Relaxed structures: Fd-3m ZnCr2O4(111) on R-3m Al4C3(0001)

2 cells of ZnCr2O4(111) on 6 of Al4C3(0001), with [10-1] along [10-10]; the film is strained by −1.4% and −2.2% in the plane and +1.3% along its normal. The learned potential PET-MAD placed the film on the substrate, for up to three pairs of terminations. DFT then relaxed up to 6 Å on each side of the interface, with the rest of the substrate held and the rest of the film rigid, and the same atoms of each slab alone.

The interface (72 Al, 54 C, 32 Cr, 64 O and 16 Zn atoms), relaxed in r2SCAN+rVV10:
238
Lattice="0 5.7685 0 -9.9913 0 0 0 0 60.48" pbc="T T F"
Al -6.662 1.918 6.937
Al -3.332 1.918 6.937
Al -0.002 1.918 6.937
Al -8.328 4.802 6.937
Al -4.997 4.802 6.937
Al -1.667 4.802 6.937
C -8.328 2.879 7.174
C -4.997 2.879 7.174
C -1.667 2.879 7.174
C -6.663 5.763 7.174
C -3.332 5.763 7.174
C -0.002 5.763 7.174
Al -8.324 2.881 9.116
Al -4.994 2.881 9.116
Al -1.663 2.881 9.116
Al -9.989 5.765 9.116
Al -6.659 5.765 9.116
Al -3.328 5.765 9.116
C -6.661 1.919 10.123
C -3.33 1.919 10.123
C 0 1.919 10.123
C -8.326 4.804 10.123
C -4.996 4.804 10.123
C -1.665 4.804 10.123
Al -8.325 0.957 11.104
Al -4.994 0.957 11.104
Al -1.664 0.957 11.104
Al -9.99 3.841 11.104
Al -6.66 3.841 11.104
Al -3.329 3.841 11.104
C -8.326 0.961 13.013
C -4.996 0.961 13.013
C -1.665 0.961 13.013
C -6.661 3.846 13.013
C -3.33 3.846 13.013
C 0 3.846 13.013
Al -6.661 1.923 13.351
Al -3.33 1.923 13.351
Al 0 1.923 13.351
Al -8.326 4.807 13.351
Al -4.996 4.807 13.351
Al -1.665 4.807 13.351
Al -8.326 0.961 15.169
Al -4.996 0.961 15.169
Al -1.665 0.961 15.169
Al -6.661 3.846 15.169
Al -3.33 3.846 15.169
Al 0 3.846 15.169
C -6.661 1.923 15.506
C -3.33 1.923 15.506
C 0 1.923 15.506
C -8.326 4.807 15.506
C -4.996 4.807 15.506
C -1.665 4.807 15.506
Al -6.661 1.923 17.419
Al -3.33 1.923 17.419
Al 0 1.923 17.419
Al -8.326 4.807 17.419
Al -4.996 4.807 17.419
Al -1.665 4.807 17.419
C -8.326 0.961 18.41
C -4.996 0.961 18.41
C -1.665 0.961 18.41
C -6.661 3.846 18.41
C -3.33 3.846 18.41
C 0 3.846 18.41
Al -6.661 0 19.401
Al -3.33 0 19.401
Al 0 0 19.401
Al -8.326 2.884 19.401
Al -4.996 2.884 19.401
Al -1.665 2.884 19.401
C -6.661 0 21.313
C -3.33 0 21.313
C 0 0 21.313
C -8.326 2.884 21.313
C -4.996 2.884 21.313
C -1.665 2.884 21.313
Al -8.326 0.961 21.65
Al -4.996 0.961 21.65
Al -1.665 0.961 21.65
Al -6.661 3.846 21.65
Al -3.33 3.846 21.65
Al 0 3.846 21.65
Al -6.661 0 23.468
Al -3.33 0 23.468
Al 0 0 23.468
Al -8.326 2.884 23.468
Al -4.996 2.884 23.468
Al -1.665 2.884 23.468
C -8.326 0.961 23.806
C -4.996 0.961 23.806
C -1.665 0.961 23.806
C -6.661 3.846 23.806
C -3.33 3.846 23.806
C 0 3.846 23.806
Al -4.994 0.947 25.726
Al -8.341 0.956 25.714
Al -1.67 0.961 25.72
Al -3.344 3.848 25.723
Al -0.007 3.839 25.715
Al -6.666 3.861 25.715
C -8.344 2.89 26.687
C -4.998 2.891 26.722
C -1.67 2.885 26.706
C -6.67 5.757 26.707
C -3.344 5.761 26.73
C -0.01 5.764 26.707
Al -6.684 1.937 27.665
Al -3.322 1.926 27.715
Al -0.005 1.907 27.704
Al -8.349 4.803 27.71
Al -1.67 4.805 27.719
Al -5.019 4.793 27.756
C -6.711 1.932 29.561
C -3.295 1.91 29.639
C 0.001 1.904 29.632
C -8.346 4.802 29.659
C -5.036 4.821 29.72
C -1.674 4.795 29.661
Al -6.707 0.044 29.814
Al -8.351 2.879 29.851
Al -1.634 2.876 29.866
Al -3.333 5.763 29.889
Al -0.016 5.766 29.931
Al -5.016 2.819 29.969
O -5.002 2.747 31.715
Zn -3.287 2.634 32.399
Cr -5.812 4.257 32.368
Zn -7.65 1.484 33.126
O -6.693 5.679 33.488
O -9.437 1.444 33.59
O -1.852 2.613 33.573
O -6.755 3.1 33.59
O -4.432 4.377 33.639
O -9.339 4.405 33.688
O -4.255 1.48 33.848
Cr -0.2 2.913 34.607
Cr -0.073 0.06 34.718
Cr -7.692 4.394 34.712
Cr -5.144 0.03 34.759
Cr -5.17 2.934 34.803
Cr -2.674 1.577 34.92
O -0.962 1.471 35.802
O -6.04 4.374 35.812
O -0.882 4.367 35.844
O -5.899 1.474 35.922
O -8.608 3.074 35.866
O -8.589 5.703 35.911
O -3.599 0.162 35.987
O -3.604 2.829 36
Zn -7.709 1.535 36.615
Zn -2.633 4.399 36.623
Cr -4.388 1.48 37.209
Cr -9.381 4.364 37.154
Zn -1.04 1.492 37.75
Zn -6.047 4.379 37.754
O -2.864 1.523 38.444
O -5.116 2.816 38.437
O -7.859 4.407 38.444
O -0.12 5.701 38.437
O -5.158 0.178 38.47
O -0.162 3.063 38.47
O -7.704 1.521 38.559
O -2.708 4.406 38.559
Cr -8.54 0.071 39.614
Cr -3.546 0.07 39.616
Cr -6.042 1.514 39.614
Cr -8.541 2.955 39.616
Cr -3.544 2.955 39.614
Cr -1.047 4.398 39.614
O -4.381 1.505 40.67
O -9.377 4.389 40.67
O -6.969 0.21 40.792
O -9.222 1.503 40.786
O -6.927 2.847 40.759
O -1.973 3.094 40.792
O -4.226 4.387 40.786
O -1.931 5.732 40.759
Zn -1.042 1.532 41.469
Zn -6.037 4.417 41.469
Cr -7.694 1.535 42.045
Cr -2.699 4.42 42.045
Zn -4.356 1.54 42.621
Zn -9.352 4.424 42.621
O -8.461 0.225 43.331
O -6.168 1.569 43.304
O -8.42 2.862 43.298
O -3.466 3.109 43.331
O -1.172 4.453 43.304
O -3.424 5.747 43.298
O -1.016 1.568 43.42
O -6.012 4.452 43.42
Cr -6.849 0.117 44.476
Cr -1.852 0.117 44.475
Cr -9.346 1.56 44.474
Cr -6.848 3.001 44.475
Cr -1.854 3.001 44.476
Cr -4.35 4.444 44.474
O -7.685 1.551 45.53
O -2.69 4.435 45.53
O -5.235 0.009 45.619
O -2.534 1.549 45.646
O -0.24 2.894 45.619
O -7.53 4.433 45.646
O -0.281 0.256 45.652
O -5.277 3.14 45.652
Zn -4.34 1.574 46.352
Zn -9.345 4.466 46.37
Cr -1.027 1.607 46.945
Cr -6.009 4.459 46.872
Zn -7.759 1.49 47.481
Zn -2.695 4.403 47.46
O -6.769 3.06 48.026
O -1.88 0.245 48.149
O -6.835 5.698 48.137
O -1.781 2.887 48.213
O -4.501 4.45 48.185
O -9.519 1.529 48.264
O -4.324 1.52 48.319
O -9.35 4.475 48.377
Cr -5.225 2.976 49.242
Cr -7.669 4.247 49.221
Cr -5.295 0.086 49.347
Cr -0.382 0.055 49.311
Cr -2.689 1.6 49.388
Cr -0.153 2.939 49.63
O -6.019 1.556 50.303
O -6.098 4.381 50.308
O -1.062 1.475 50.397
O -8.49 3.189 50.535
O -0.903 4.458 50.489
O -3.649 2.88 50.563
O -3.729 0.296 50.708
Zn -2.701 4.494 50.864
Cr -4.663 1.647 51.658
Zn -7.086 2.777 51.687
O -5.727 2.323 52.899

The strained slab of Fd-3m ZnCr2O4(111) alone (32 Cr, 64 O and 16 Zn atoms), relaxed in r2SCAN+rVV10:
112
Lattice="0 5.7685 0 -9.9913 0 0 0 0 35.84" pbc="T T F"
O -4.85 2.809 7.115
Zn -3.505 2.36 8.304
Cr -5.978 3.51 8.253
Zn -7.956 0.741 9.167
O -6.997 2.358 9.432
O -6.947 4.948 9.366
O -9.754 0.749 9.489
O -2.123 2.011 9.464
O -4.549 0.86 9.633
O -9.6 3.709 9.588
O -4.65 3.689 9.584
Cr -0.478 2.233 10.505
Cr -7.946 3.679 10.578
Cr -5.402 5.146 10.619
Cr -0.352 5.123 10.622
Cr -2.962 0.909 10.732
Cr -5.433 2.251 10.688
O -1.268 0.775 11.668
O -6.291 3.704 11.681
O -6.162 0.792 11.798
O -8.866 2.369 11.751
O -1.147 3.675 11.754
O -8.838 5.002 11.779
O -3.857 5.263 11.833
O -3.862 2.135 11.868
Zn -7.97 0.833 12.501
Zn -2.914 3.722 12.493
Cr -9.632 3.671 13.035
Cr -4.639 0.793 13.082
Zn -1.296 0.806 13.616
Zn -6.299 3.693 13.624
O -3.114 0.836 14.32
O -5.367 2.129 14.313
O -0.413 2.376 14.346
O -8.11 3.72 14.32
O -0.371 5.013 14.313
O -5.408 5.26 14.346
O -7.955 0.834 14.435
O -2.959 3.719 14.435
Cr -6.293 0.827 15.489
Cr -8.792 2.268 15.491
Cr -3.795 2.268 15.49
Cr -1.297 3.711 15.489
Cr -8.79 5.152 15.49
Cr -3.796 5.152 15.491
O -4.632 0.818 16.546
O -9.628 3.702 16.546
O -7.178 2.16 16.634
O -2.182 5.045 16.634
O -9.472 0.816 16.662
O -2.224 2.407 16.667
O -4.476 3.7 16.662
O -7.219 5.291 16.667
Zn -1.292 0.845 17.345
Zn -6.288 3.729 17.345
Cr -7.945 0.848 17.921
Cr -2.949 3.732 17.921
Zn -4.607 0.853 18.497
Zn -9.602 3.737 18.497
O -6.418 0.882 19.18
O -8.67 2.175 19.173
O -3.716 2.422 19.206
O -1.422 3.766 19.18
O -3.675 5.06 19.173
O -8.712 5.306 19.206
O -1.267 0.88 19.295
O -6.263 3.765 19.295
Cr -9.597 0.873 20.35
Cr -4.601 3.757 20.35
Cr -7.098 2.314 20.35
Cr -2.104 2.314 20.352
Cr -7.1 5.198 20.352
Cr -2.103 5.198 20.35
O -7.936 0.864 21.406
O -2.94 3.748 21.406
O -2.785 0.862 21.522
O -0.49 2.207 21.495
O -5.527 2.453 21.527
O -7.78 3.746 21.522
O -5.486 5.091 21.495
O -0.532 5.337 21.527
Zn -4.591 0.887 22.228
Zn -9.596 3.779 22.245
Cr -6.26 3.772 22.748
Cr -1.278 0.92 22.821
Zn -2.946 3.716 23.335
Zn -8.01 0.803 23.357
O -7.02 2.373 23.902
O -7.086 5.011 24.012
O -2.13 5.327 24.024
O -9.769 0.842 24.14
O -2.032 2.2 24.088
O -4.752 3.763 24.06
O -4.575 0.832 24.194
O -9.601 3.788 24.253
Cr -5.475 2.289 25.117
Cr -7.92 3.56 25.097
Cr -0.633 5.136 25.187
Cr -5.545 5.167 25.223
Cr -2.94 0.913 25.263
Cr -0.404 2.252 25.506
O -6.27 0.869 26.179
O -6.348 3.693 26.184
O -1.313 0.788 26.273
O -3.9 2.193 26.439
O -8.741 2.502 26.411
O -1.154 3.771 26.365
O -3.979 5.377 26.584
Zn -2.951 3.807 26.74
Cr -4.914 0.96 27.534
Zn -7.336 2.09 27.563
O -5.977 1.636 28.775

The strained slab of Fd-3m ZnCr2O4(111) alone (32 Cr, 64 O and 16 Zn atoms), relaxed in r2SCAN+rVV10:
112
Lattice="0 5.7685 0 -9.9913 0 0 0 0 35.84" pbc="T T F"
O -8.521 2.706 7.086
Zn -8.801 1.368 8.329
Cr -8.528 4.009 8.256
Zn -5.138 4.32 9.136
O -9.216 5.61 9.317
O -7.014 4.321 9.412
O -4.24 0.119 9.524
O -4.217 2.767 9.498
O -6.924 1.455 9.578
O -9.338 2.94 9.591
O -1.87 4.353 9.625
Cr -5.176 1.452 10.532
Cr -7.683 0.003 10.625
Cr -2.753 2.994 10.642
Cr -0.221 4.364 10.605
Cr -2.766 5.684 10.648
Cr -7.691 2.878 10.674
O -3.501 1.459 11.639
O -8.526 4.347 11.691
O -6.092 0.139 11.777
O -8.358 1.433 11.825
O -6.061 2.786 11.764
O -1.1 3.058 11.792
O -1.092 5.702 11.765
O -3.377 4.333 11.869
Zn -0.19 1.491 12.477
Zn -5.236 4.352 12.515
Cr -6.811 1.481 13.051
Cr -1.804 4.383 13.07
Zn -3.475 1.504 13.597
Zn -8.471 4.389 13.627
O -7.579 0.189 14.345
O -5.285 1.534 14.319
O -7.538 2.827 14.312
O -2.584 3.074 14.345
O -0.29 4.418 14.319
O -2.542 5.712 14.312
O -0.134 1.532 14.434
O -5.13 4.417 14.434
Cr -5.967 0.081 15.49
Cr -0.97 0.082 15.489
Cr -8.464 1.525 15.489
Cr -5.966 2.966 15.489
Cr -0.972 2.966 15.49
Cr -3.468 4.409 15.489
O -6.803 1.516 16.545
O -1.808 4.4 16.545
O -9.349 2.858 16.633
O -4.353 5.743 16.633
O -9.39 0.221 16.666
O -1.652 1.514 16.66
O -4.395 3.105 16.666
O -6.648 4.398 16.66
Zn -3.463 1.543 17.343
Zn -8.459 4.428 17.343
Cr -0.125 1.546 17.919
Cr -5.12 4.431 17.919
Zn -6.778 1.551 18.496
Zn -1.782 4.435 18.496
O -0.892 0.236 19.205
O -8.589 1.58 19.179
O -0.85 2.873 19.172
O -5.888 3.12 19.205
O -3.594 4.464 19.179
O -5.846 5.758 19.172
O -3.438 1.579 19.294
O -8.434 4.463 19.294
Cr -4.274 0.128 20.349
Cr -1.776 1.571 20.349
Cr -9.27 3.012 20.349
Cr -6.772 4.455 20.349
Cr -9.271 0.128 20.351
Cr -4.275 3.012 20.351
O -0.116 1.562 21.405
O -5.111 4.446 21.405
O -7.657 0.02 21.494
O -2.703 0.267 21.526
O -4.956 1.56 21.521
O -2.661 2.905 21.494
O -7.698 3.151 21.526
O -9.951 4.444 21.521
Zn -6.767 1.585 22.224
Zn -1.776 4.473 22.245
Cr -3.434 1.59 22.76
Cr -8.445 4.494 22.801
Zn -9.988 1.595 23.33
Zn -5.061 4.492 23.36
O -1.845 1.59 23.917
O -4.12 2.933 24.01
O -6.877 4.508 24.015
O -9.176 0.02 24.091
O -4.162 0.263 24.106
O -9.167 3.173 24.077
O -6.701 1.532 24.211
O -1.828 4.492 24.229
Cr -2.46 2.945 25.143
Cr -7.578 0.149 25.246
Cr -2.469 0.26 25.171
Cr -4.994 1.653 25.22
Cr -7.55 3.059 25.151
Cr -0.06 4.489 25.43
O -3.371 1.615 26.175
O -5.926 2.971 26.23
O -1.039 0.044 26.348
O -1.047 3.171 26.334
O -8.3 4.48 26.279
O -8.255 1.62 26.416
Zn -0.133 1.613 26.701
O -6.039 0.277 26.754
Cr -6.701 1.811 27.572
Zn -6.469 4.43 27.637
O -6.771 3.041 28.839
